Relaxed structures from a DFT study of F on O's site in amorphous In-Zn oxide (In:Zn = 1:1)

They can include metastable forms and reference structures, such as a clean host or a free molecule. Learned potentials proposed many of the starting structures, and made any amorphous part.

A periodic cell (FIn36O89Zn36, charge +1), relaxed in r2SCAN:
162
Lattice="12.7925 0 0 0 12.7925 0 0 0 12.7925" pbc="T T T"
O 3.929 9.493 0.001
Zn 9.081 9.696 0.138
O 2.909 3.96 0.352
O 8.481 5.959 0.435
In 12.56 0.932 0.592
O 1.808 1.367 0.632
O 11.338 6.425 0.636
Zn 4.8 3.392 0.666
O 8.659 2.707 0.838
O 11.936 3.11 0.81
In 6.627 6.859 0.766
In 0.172 8.094 0.777
O 7.358 8.942 0.925
In 5.776 12.649 0.869
O 3.824 12.043 1.039
O 10.569 0.701 1.197
O 1.374 6.481 1.228
O 7.738 0.089 1.319
O 1.406 10.179 1.291
Zn 12.529 5.011 1.379
O 9.518 10.162 1.942
Zn 9.733 6.167 1.962
In 3.388 9.861 1.995
Zn 7.408 1.966 2.157
In 10.368 2.712 2.177
Zn 2.321 3.539 2.229
In 2.501 0.216 2.321
O 5.854 3.153 2.391
O 0.459 12.627 2.413
In 9.548 12.17 2.455
O 12.237 8.682 2.578
O 6.036 6.803 2.735
O 0.762 4.476 2.898
O 10.158 4.623 3.015
O 8.936 7.606 2.991
Zn 10.457 8.815 3.036
In 7.608 9.492 2.989
In 0.241 10.549 3.025
Zn 2.158 6.407 3.058
O 3.197 8.091 3.139
O 5.453 9.943 3.051
O 5.793 0.271 3.225
O 2.897 1.983 3.307
O 8.832 1.346 3.42
O 3.488 4.835 3.378
In 5.583 5.019 3.575
O 2.968 11.395 3.703
O 11.255 11.697 3.79
O 11.591 2.136 3.924
In 4.851 1.982 4.002
O 8.319 11.329 4.038
Zn 12.481 0.451 4.105
Zn 4.911 11.52 4.146
In 4.966 8.199 4.315
Zn 7.386 0.16 4.408
Zn 0.076 3.582 4.42
Zn 9.915 1.781 4.948
Zn 10.087 4.872 4.901
Zn 8.832 7.59 4.938
O 0.823 9.751 4.916
O 7.141 8.637 4.998
O 10.242 9.124 4.996
O 5.636 3.565 5.128
O 1.64 6.33 5.154
O 4.916 6.312 5.327
In 10.018 11.19 5.409
O 4.149 0.668 5.54
In 3.131 4.848 5.472
O 0.943 0.089 5.621
Zn 2.376 1.486 5.739
O 1.648 3.309 5.673
O 9.124 3.325 5.812
O 3.726 9.384 5.766
In 2.286 11.147 5.763
O 11.793 4.338 5.915
Zn 11.975 9.147 5.86
F 5.941 11.234 5.916
O 9.579 6.31 6.023
O 7.212 0.99 6.133
In 1.904 8.166 6.094
O 10.329 0.461 6.307
Zn 0.226 5.735 6.449
In 7.12 3.139 6.595
O 12.449 7.567 6.905
O 11.611 10.861 6.92
Zn 12.252 0.123 7.027
In 7.508 9.376 6.968
O 8.635 11.072 7.02
In 5.404 0.174 7.181
In 10.595 3.228 7.376
O 3.795 4.693 7.448
In 5.427 6.188 7.36
O 1.748 9.882 7.506
In 8.6 0.319 7.647
Zn 0.955 3.128 7.569
O 7.138 4.967 7.595
In 10.57 6.938 7.735
O 3.134 7.415 7.688
O 5.942 8.306 7.747
O 3.776 11.671 7.734
O 2.413 1.752 7.782
In 3.916 9.428 7.948
O 5.715 2.241 8.004
O 9.377 8.644 7.997
O 12.177 2.029 8.061
O 0.937 5.015 8.254
Zn 10.166 10.544 8.301
Zn 0.205 10.454 8.425
O 8.869 2.4 8.455
O 10.421 4.936 8.53
In 3.865 2.936 8.632
O 0.551 12.387 8.688
O 6.8 12.675 8.836
In 2.592 0.018 9.068
In 2.797 5.93 9.106
In 8.383 4.775 9.283
O 9.686 12.324 9.361
O 5.078 6.25 9.469
Zn 12.345 5.302 9.631
O 11.548 10.194 9.673
O 7.493 9.691 9.807
O 11.316 6.934 9.896
In 6.239 7.974 9.913
Zn 9.049 8.547 9.933
In 12.607 1.001 10.033
O 4.242 1.148 10.012
O 4.373 9.287 9.977
Zn 9.493 1.508 10.07
In 6.276 1.666 10.069
O 8.163 6.728 10.147
O 3.449 4.147 10.273
O 6.863 3.705 10.479
In 7.713 11.631 10.526
O 1.671 1.702 10.585
Zn 11.893 8.579 10.652
Zn 5.249 4.931 10.864
O 2.471 6.735 11.026
Zn 10.911 11.48 11.029
O 2.59 11.796 11.03
O 7.921 0.994 11.14
O 11.042 1.746 11.111
O 0.18 4.424 11.206
O 9.628 4.413 11.196
Zn 4.202 10.803 11.203
Zn 1.86 3.481 11.346
Zn 3.655 8.09 11.498
O 9.986 8.571 11.646
In 9.968 6.464 11.699
Zn 11.328 3.556 11.783
O 0.475 9.061 11.808
O 12.547 12.277 11.791
O 5.665 7.689 11.909
O 5.992 11.381 11.884
In 3.2 0.869 11.961
O 9.259 11.437 12
Zn 1.152 10.856 12.173
In 7.85 4.08 12.376
Zn 2.354 5.717 12.591
Zn 9.014 0.698 12.727
O 5.077 1.62 12.659
O 5.876 4.896 12.743
Zn 5.898 9.562 12.706

A periodic cell (FIn36O89Zn36, charge +1), relaxed in HSE06:
162
Lattice="12.7925 0 0 0 12.7925 0 0 0 12.7925" pbc="T T T"
Zn 9.055 9.7 0.128
O 2.896 3.958 0.348
O 8.472 5.954 0.431
In 12.556 0.904 0.619
O 1.805 1.275 0.613
O 11.337 6.411 0.64
Zn 4.796 3.392 0.676
O 8.649 2.702 0.832
O 11.924 3.076 0.813
In 6.623 6.849 0.757
In 0.146 8.071 0.78
O 7.342 8.926 0.925
In 5.762 12.634 0.869
O 10.559 0.685 1.198
O 1.37 6.496 1.243
O 3.876 11.937 1.177
O 7.712 0.088 1.329
O 1.428 10.201 1.309
Zn 12.511 4.987 1.395
O 9.479 10.181 1.935
Zn 9.718 6.15 1.966
In 3.407 9.861 1.972
Zn 7.396 1.968 2.161
In 10.357 2.693 2.175
Zn 2.325 3.556 2.246
In 2.513 0.199 2.322
O 5.849 3.17 2.395
O 0.472 12.621 2.434
O 12.221 8.719 2.546
In 9.537 12.174 2.463
O 6.037 6.778 2.719
O 0.755 4.469 2.904
O 10.155 4.602 3.013
O 8.954 7.618 2.972
Zn 10.448 8.865 3.029
In 7.607 9.486 2.981
In 0.259 10.547 3.024
Zn 2.175 6.436 3.061
O 3.225 8.109 3.122
O 5.472 9.916 3.058
O 5.801 0.302 3.251
O 2.925 1.979 3.256
O 8.836 1.349 3.413
O 3.489 4.851 3.405
In 5.583 5.021 3.582
O 2.968 11.42 3.763
O 11.251 11.681 3.782
O 11.588 2.126 3.922
In 4.847 2.004 4.004
O 8.328 11.328 4.04
Zn 12.473 0.437 4.112
Zn 4.916 11.518 4.089
In 4.966 8.201 4.316
Zn 7.388 0.155 4.414
Zn 0.072 3.572 4.429
Zn 9.916 1.772 4.949
Zn 10.097 4.853 4.91
Zn 8.858 7.587 4.907
O 0.825 9.737 4.909
O 7.155 8.627 4.991
O 10.247 9.133 4.994
O 5.693 3.573 5.104
O 1.645 6.355 5.17
O 4.924 6.327 5.334
In 10.02 11.187 5.404
In 3.117 4.873 5.48
O 0.939 0.088 5.639
O 4.156 0.78 5.58
O 1.656 3.324 5.679
Zn 2.363 1.491 5.778
O 9.143 3.312 5.828
O 3.722 9.364 5.778
In 2.268 11.136 5.76
O 11.8 4.333 5.937
Zn 11.977 9.145 5.859
F 5.912 11.279 5.865
O 9.586 6.313 6.01
O 7.228 0.994 6.14
In 1.907 8.176 6.116
O 10.322 0.435 6.297
Zn 0.225 5.745 6.457
In 7.138 3.138 6.582
O 12.424 7.564 6.916
In 7.537 9.336 6.946
O 11.608 10.858 6.923
Zn 12.249 0.13 7.038
O 8.626 11.047 7.005
In 5.407 0.187 7.157
In 5.457 6.181 7.349
In 10.587 3.235 7.399
O 3.81 4.708 7.432
O 1.75 9.899 7.497
In 8.599 0.297 7.632
Zn 0.94 3.145 7.573
O 7.147 4.954 7.594
In 10.554 6.931 7.73
O 3.109 7.437 7.712
O 5.965 8.305 7.744
O 3.784 11.688 7.732
O 2.404 1.777 7.813
In 3.918 9.434 7.939
O 5.722 2.257 7.983
O 9.366 8.629 8.008
O 12.166 2.034 8.062
O 0.948 5.031 8.267
Zn 10.164 10.534 8.296
O 8.874 2.363 8.443
Zn 0.202 10.478 8.424
O 10.383 4.945 8.523
In 3.879 2.949 8.607
O 0.571 12.403 8.703
O 6.794 12.67 8.814
In 2.614 0.034 9.06
In 2.821 5.936 9.099
In 8.375 4.793 9.289
O 9.655 12.299 9.349
O 5.095 6.253 9.445
Zn 12.374 5.344 9.651
O 11.545 10.197 9.675
O 11.302 6.937 9.9
In 6.236 7.976 9.905
Zn 9.039 8.525 9.948
O 7.492 9.675 9.879
In 12.629 1.006 10.042
O 4.266 1.187 10.003
In 6.311 1.676 9.995
O 4.38 9.294 9.955
Zn 9.489 1.471 10.058
O 3.463 4.152 10.242
O 8.149 6.721 10.151
O 6.885 3.699 10.47
In 7.694 11.631 10.521
O 1.674 1.729 10.578
Zn 11.875 8.59 10.665
Zn 5.265 4.93 10.846
O 2.492 6.712 11.023
Zn 10.901 11.484 11.028
O 2.61 11.831 11.034
O 7.9 0.984 11.124
O 11.047 1.742 11.07
O 0.171 4.435 11.218
O 9.63 4.425 11.207
Zn 4.199 10.8 11.2
Zn 1.862 3.515 11.314
Zn 3.667 8.086 11.47
In 9.968 6.458 11.711
O 9.984 8.553 11.663
Zn 11.328 3.535 11.782
O 0.451 9.061 11.84
O 12.538 12.283 11.796
In 3.186 0.917 11.92
O 5.669 7.667 11.897
O 5.986 11.381 11.888
O 9.241 11.44 11.987
Zn 1.145 10.863 12.196
In 7.858 4.079 12.372
Zn 2.345 5.729 12.612
Zn 8.98 0.682 12.734
O 5.002 1.583 12.733
O 5.888 4.876 12.725
Zn 5.899 9.547 12.68
O 3.929 9.479 12.771

A periodic cell (FIn36O89Zn36, charge -1), relaxed in r2SCAN:
162
Lattice="12.7925 0 0 0 12.7925 0 0 0 12.7925" pbc="T T T"
O 4.973 1.622 0.039
Zn 9.105 9.693 0.136
O 2.851 4.014 0.334
O 8.413 5.977 0.473
In 12.515 0.943 0.56
O 1.77 1.305 0.551
Zn 4.738 3.433 0.734
O 11.229 6.452 0.698
In 6.532 6.875 0.757
In 0.015 8.113 0.809
O 7.352 8.937 0.849
O 8.626 2.707 0.883
O 11.928 3.115 0.86
In 5.742 12.636 0.899
O 3.797 11.965 1.067
O 10.542 0.684 1.203
O 1.211 6.491 1.233
O 7.717 0.058 1.348
O 1.306 10.193 1.265
Zn 12.346 5.044 1.591
In 3.319 9.894 1.851
Zn 9.609 6.188 2.028
O 9.526 10.077 1.985
Zn 7.382 1.949 2.209
In 10.342 2.696 2.203
Zn 2.317 3.62 2.215
In 2.446 0.211 2.267
O 5.837 3.121 2.442
O 0.41 12.623 2.39
In 9.533 12.115 2.452
O 12.086 8.705 2.616
O 5.87 6.909 2.689
In 7.602 9.44 2.901
O 0.774 4.529 2.973
O 10.372 4.679 2.973
Zn 2.078 6.375 3.035
O 2.994 8.155 2.994
In 0.177 10.535 3.033
O 5.756 0.244 3.203
O 2.814 1.994 3.229
O 8.762 7.578 3.151
O 5.515 9.862 3.164
O 3.527 4.917 3.294
Zn 10.35 8.716 3.318
O 8.847 1.328 3.421
In 5.698 5.028 3.61
O 2.922 11.37 3.636
O 11.231 11.731 3.804
In 4.754 1.943 3.947
O 11.594 2.151 3.938
O 8.303 11.275 4.037
Zn 12.481 0.469 4.088
Zn 4.848 11.488 4.116
In 4.703 8.141 4.152
Zn 7.337 0.081 4.423
Zn 0.079 3.584 4.465
O 7.513 4.992 4.604
Zn 10.069 4.849 4.902
Zn 8.143 6.813 4.911
O 0.804 9.752 4.921
Zn 9.912 1.757 4.959
O 5.163 3.519 5.221
O 1.711 6.341 5.194
O 10.238 9.203 5.172
O 4.866 6.404 5.316
In 3.223 4.792 5.414
O 4.067 0.575 5.479
In 10.025 11.252 5.452
O 0.939 0.102 5.604
O 1.675 3.312 5.678
O 3.721 9.408 5.709
In 2.272 11.151 5.702
Zn 2.37 1.493 5.753
F 5.974 11.382 5.771
O 9.24 3.291 5.887
O 9.749 6.44 5.915
Zn 11.988 9.178 5.929
O 11.834 4.344 5.971
O 7.242 1.106 6.051
In 7.107 3.445 6.207
In 1.907 8.175 6.183
O 10.351 0.475 6.342
Zn 0.276 5.741 6.441
In 7.906 9.017 6.54
Zn 12.296 0.132 7.043
O 12.537 7.593 6.96
O 11.663 10.923 6.973
O 8.628 11.019 7.044
In 5.448 0.262 7.09
In 5.426 6.301 7.332
In 10.646 3.218 7.445
O 3.783 4.778 7.453
O 1.821 9.953 7.498
In 8.598 0.351 7.624
Zn 1.012 3.152 7.584
O 7.116 5.022 7.589
In 10.61 6.924 7.724
O 3.225 7.496 7.715
O 6.102 8.382 7.739
O 2.498 1.788 7.775
O 3.923 11.703 7.772
O 5.786 2.305 7.905
In 4.081 9.499 7.884
O 12.248 2.023 8.079
O 9.449 8.636 8.125
O 0.966 5.028 8.286
Zn 10.178 10.564 8.307
Zn 0.267 10.486 8.438
O 10.382 4.95 8.535
O 8.955 2.358 8.558
In 3.963 3.004 8.582
O 0.656 12.408 8.68
O 6.84 12.69 8.802
In 2.702 0.055 9.047
In 2.848 5.959 9.089
In 8.375 4.759 9.255
O 9.674 12.309 9.398
O 5.1 6.247 9.452
Zn 12.48 5.385 9.71
O 11.597 10.217 9.674
In 6.397 1.731 9.911
O 11.352 6.912 9.917
In 6.271 7.955 9.858
O 4.418 9.3 9.946
In 12.682 0.979 10.037
O 4.34 1.212 10.019
Zn 9.034 8.559 10.002
Zn 9.593 1.486 10.148
O 8.194 6.703 10.173
O 3.498 4.159 10.257
O 1.737 1.724 10.538
O 6.89 3.743 10.483
O 7.468 9.609 10.468
In 7.722 11.684 10.545
Zn 11.905 8.581 10.626
Zn 5.251 4.966 10.893
O 2.43 6.755 10.981
Zn 10.898 11.47 11.024
O 2.596 11.815 11.014
O 7.94 1.038 11.15
O 11.173 1.809 11.136
Zn 4.193 10.796 11.182
Zn 1.962 3.456 11.349
O 9.669 4.408 11.265
O 0.306 4.521 11.313
Zn 3.671 8.059 11.468
In 9.934 6.466 11.725
O 10.063 8.569 11.678
Zn 11.411 3.63 11.83
O 5.637 7.603 11.844
O 0.461 9.032 11.829
O 12.54 12.272 11.762
In 3.234 0.879 11.926
O 5.953 11.5 11.859
O 9.279 11.47 12.047
Zn 1.114 10.847 12.14
In 7.852 4.084 12.396
Zn 6.074 9.563 12.381
Zn 1.997 5.713 12.499
O 4.014 9.477 12.73
Zn 8.968 0.702 12.767
O 5.867 4.862 12.767

A periodic cell (FIn36O89Zn36, charge -1), relaxed in HSE06:
162
Lattice="12.7925 0 0 0 12.7925 0 0 0 12.7925" pbc="T T T"
O 4.942 1.594 0.071
Zn 9.079 9.692 0.12
O 2.867 4.007 0.342
O 1.768 1.239 0.538
O 8.407 5.974 0.466
In 12.515 0.92 0.58
Zn 4.757 3.426 0.737
O 11.226 6.435 0.694
In 6.531 6.857 0.744
In 12.766 8.07 0.8
O 7.336 8.922 0.849
O 8.626 2.708 0.877
O 11.923 3.073 0.865
In 5.738 12.629 0.9
O 3.83 11.921 1.134
O 10.536 0.663 1.199
O 1.209 6.503 1.252
O 1.303 10.24 1.275
O 7.701 0.061 1.354
Zn 12.307 5.015 1.637
In 3.287 9.89 1.845
Zn 9.589 6.17 2.027
O 9.498 10.09 1.972
Zn 7.38 1.957 2.206
In 10.338 2.669 2.199
Zn 2.324 3.628 2.23
In 2.453 0.196 2.263
O 0.42 12.63 2.409
O 5.835 3.128 2.454
In 9.521 12.117 2.455
O 12.061 8.73 2.569
O 5.85 6.877 2.661
In 7.616 9.436 2.892
O 0.772 4.521 2.986
O 10.388 4.66 2.95
Zn 2.091 6.384 3.038
O 3.02 8.167 2.985
In 0.143 10.54 3.009
O 8.761 7.583 3.135
O 5.764 0.26 3.221
O 2.843 1.98 3.191
O 5.562 9.837 3.197
O 3.526 4.925 3.316
Zn 10.341 8.726 3.31
O 8.857 1.34 3.411
In 5.699 5.027 3.615
O 2.941 11.383 3.658
O 11.223 11.729 3.789
O 11.591 2.152 3.941
In 4.751 1.945 3.956
O 8.315 11.282 4.035
Zn 12.473 0.465 4.096
In 4.715 8.138 4.142
Zn 4.869 11.477 4.096
Zn 7.343 0.086 4.427
Zn 0.092 3.571 4.486
O 7.511 4.999 4.597
Zn 10.113 4.832 4.901
Zn 8.17 6.817 4.913
O 0.796 9.733 4.877
Zn 9.911 1.754 4.967
O 5.177 3.525 5.212
O 1.725 6.349 5.216
O 10.27 9.217 5.153
O 4.867 6.422 5.313
In 3.231 4.797 5.419
In 10.029 11.24 5.443
O 4.085 0.621 5.51
O 0.94 0.095 5.612
O 1.699 3.311 5.688
O 3.708 9.399 5.707
In 2.227 11.119 5.654
Zn 2.373 1.48 5.802
F 5.963 11.388 5.774
O 9.252 3.296 5.885
O 9.819 6.456 5.851
Zn 12.003 9.171 5.925
O 11.864 4.329 6.016
O 7.254 1.108 6.057
In 7.121 3.463 6.179
In 1.923 8.174 6.196
O 10.35 0.446 6.322
Zn 0.29 5.75 6.464
In 7.875 9.026 6.548
O 12.538 7.594 6.977
O 11.672 10.92 6.968
O 8.635 11.007 7.032
Zn 12.29 0.141 7.051
In 5.46 0.266 7.092
In 5.423 6.334 7.32
O 3.799 4.792 7.446
In 10.619 3.241 7.476
O 1.821 9.974 7.465
In 8.605 0.33 7.613
Zn 0.993 3.17 7.585
O 7.075 5.03 7.559
In 10.601 6.917 7.695
O 3.222 7.517 7.733
O 2.492 1.81 7.809
O 6.075 8.4 7.755
O 3.967 11.714 7.833
O 5.786 2.303 7.904
In 4.075 9.523 7.877
O 12.229 2.041 8.083
O 9.45 8.615 8.122
O 0.998 5.047 8.317
Zn 10.185 10.544 8.293
Zn 0.27 10.518 8.427
O 8.966 2.299 8.524
O 10.228 4.988 8.472
In 3.978 3.014 8.564
O 0.672 12.433 8.69
O 6.85 12.689 8.795
In 2.721 0.071 9.052
In 2.895 5.965 9.087
In 8.299 4.827 9.235
O 5.118 6.254 9.444
O 9.663 12.279 9.393
O 11.607 10.216 9.669
Zn 12.651 5.506 9.81
In 6.415 1.73 9.88
O 11.37 6.888 9.923
In 6.23 7.988 9.872
O 4.386 9.297 9.943
In 12.703 0.996 10.042
O 4.357 1.233 10.028
Zn 9.004 8.537 9.993
Zn 9.59 1.46 10.129
O 3.528 4.16 10.237
O 8.15 6.712 10.2
O 7.458 9.615 10.432
O 1.746 1.734 10.548
O 6.92 3.736 10.466
In 7.704 11.676 10.539
Zn 11.875 8.589 10.628
Zn 5.273 4.961 10.883
O 2.413 6.729 10.973
Zn 10.882 11.485 11.001
O 2.603 11.833 11.015
O 7.932 1.027 11.136
O 11.177 1.822 11.091
Zn 4.184 10.794 11.179
Zn 2.008 3.459 11.347
O 9.695 4.424 11.283
O 0.353 4.534 11.378
Zn 3.642 8.054 11.461
In 9.933 6.459 11.723
O 10.042 8.548 11.671
Zn 11.429 3.62 11.834
O 12.521 12.286 11.759
In 3.234 0.885 11.914
O 5.61 7.598 11.855
O 0.422 9.027 11.859
O 5.947 11.479 11.873
O 9.259 11.463 12.03
Zn 1.083 10.852 12.152
In 7.883 4.083 12.38
Zn 6.02 9.55 12.43
Zn 1.958 5.697 12.515
O 5.898 4.838 12.748
O 3.976 9.471 12.728
Zn 8.947 0.684 12.767

A periodic cell (In36O90Zn36), relaxed in r2SCAN:
162
Lattice="12.7925 0 0 0 12.7925 0 0 0 12.7925" pbc="T T T"
Zn 8.933 0.706 0.047
O 4.987 1.573 0.054
Zn 9.126 9.667 0.19
O 2.874 4.012 0.362
O 8.484 5.946 0.433
In 12.458 0.968 0.538
O 1.734 1.382 0.581
Zn 4.748 3.392 0.702
O 11.333 6.4 0.656
In 6.615 6.847 0.717
In 0.052 8.118 0.836
O 8.614 2.736 0.941
O 11.893 3.13 0.867
O 7.353 8.919 0.884
O 3.711 11.992 1.03
In 5.695 12.572 0.969
O 1.359 6.556 1.23
O 10.5 0.728 1.269
O 1.338 10.101 1.286
O 7.658 0.076 1.425
Zn 12.489 5.019 1.45
In 3.344 9.85 1.897
Zn 9.754 6.121 1.96
O 9.524 10.092 2.034
Zn 7.37 1.979 2.228
Zn 2.281 3.533 2.228
In 2.358 0.203 2.255
In 10.328 2.767 2.253
O 0.321 12.613 2.339
O 5.733 2.975 2.472
In 9.525 12.123 2.497
O 5.882 6.757 2.621
O 12.096 8.71 2.647
O 0.748 4.513 2.948
In 7.615 9.461 2.935
O 5.359 9.912 2.94
O 8.896 7.509 2.987
In 0.208 10.541 3.041
O 10.271 4.682 3.135
Zn 2.095 6.318 3.052
O 5.615 0.038 3.321
O 3.465 4.83 3.303
O 2.719 1.918 3.364
O 3.009 8.159 3.406
Zn 10.363 8.702 3.364
O 8.77 1.311 3.497
In 5.587 4.888 3.562
O 2.695 11.342 3.585
O 11.223 11.707 3.843
Zn 12.41 0.504 4.038
In 4.689 1.781 4.001
O 11.543 2.195 3.988
In 5.033 8.105 4.101
O 8.265 11.273 4.075
Zn 4.633 11.305 4.193
Zn 7.302 0.093 4.363
Zn 12.718 3.744 4.497
O 7.408 4.824 4.533
Zn 7.969 6.667 4.484
O 7.063 8.477 4.787
Zn 9.868 1.8 4.995
O 0.801 9.733 4.951
Zn 9.85 4.975 5.057
O 1.672 6.327 5.185
O 5.056 3.372 5.255
O 4.837 6.336 5.254
O 10.162 9.174 5.251
In 3.169 4.766 5.43
In 10.005 11.253 5.482
O 0.843 0.19 5.585
O 3.942 0.326 5.57
In 2.287 8.275 5.604
Zn 2.287 1.56 5.714
O 1.549 3.372 5.706
O 3.982 9.84 5.655
In 2.173 11.307 5.711
O 9.145 3.297 5.949
O 11.679 4.539 6.004
Zn 12.006 9.147 6.01
O 7.105 0.923 6.089
O 9.217 6.649 6.087
In 7.009 3.4 6.226
O 10.299 0.482 6.364
Zn 0.285 5.855 6.502
In 8.215 8.779 6.575
O 12.336 7.564 7.035
O 11.67 10.933 6.972
Zn 12.242 0.177 7.05
O 8.613 10.943 7.052
In 5.372 0.353 7.23
In 5.452 6.348 7.255
O 3.773 4.816 7.441
O 1.885 10.075 7.433
In 10.596 3.223 7.481
O 3.325 7.605 7.452
Zn 1.01 3.194 7.633
O 6.999 4.96 7.588
In 8.568 0.285 7.666
O 2.539 1.839 7.749
O 6.387 8.261 7.672
In 10.537 6.847 7.772
O 5.78 2.329 7.949
In 3.979 9.607 7.883
O 12.236 2.073 8.096
O 4.077 11.752 8.056
O 1.005 5.092 8.314
O 9.554 8.649 8.253
Zn 10.214 10.575 8.347
Zn 0.312 10.51 8.415
O 10.193 4.946 8.507
O 8.95 2.274 8.57
In 3.966 3.077 8.626
O 0.66 12.452 8.651
O 6.84 12.708 8.884
In 2.9 6.083 8.983
In 2.687 0.134 9.1
In 8.258 4.782 9.237
O 5.07 6.295 9.402
O 9.667 12.265 9.445
O 11.672 10.241 9.692
In 6.286 7.972 9.808
Zn 12.75 5.537 9.871
O 4.426 9.262 9.903
In 12.667 0.961 10.049
In 6.381 1.733 9.996
O 11.396 6.845 9.994
O 4.32 1.297 10.067
Zn 9.009 8.575 10.086
Zn 9.595 1.476 10.182
O 8.185 6.707 10.183
O 3.489 4.239 10.274
O 6.855 3.756 10.492
O 7.441 9.61 10.533
O 1.731 1.7 10.555
Zn 11.895 8.581 10.616
In 7.718 11.684 10.612
Zn 5.238 5.039 10.909
O 2.381 6.793 10.9
O 2.601 11.793 11.025
Zn 10.901 11.444 11.066
O 7.953 1.054 11.211
O 11.187 1.789 11.178
Zn 4.202 10.763 11.162
O 9.684 4.361 11.252
Zn 2.027 3.419 11.382
O 0.382 4.523 11.431
Zn 3.682 8.03 11.464
In 9.979 6.425 11.686
O 10.08 8.55 11.719
Zn 11.424 3.637 11.812
O 5.645 7.555 11.816
O 0.449 9.018 11.838
O 12.55 12.26 11.788
O 5.931 11.477 11.905
In 3.225 0.824 11.995
Zn 1.124 10.813 12.145
O 9.283 11.462 12.108
In 7.879 4.065 12.38
Zn 6.074 9.528 12.401
Zn 2.056 5.719 12.461
O 4.007 9.432 12.746
O 5.891 4.834 12.783
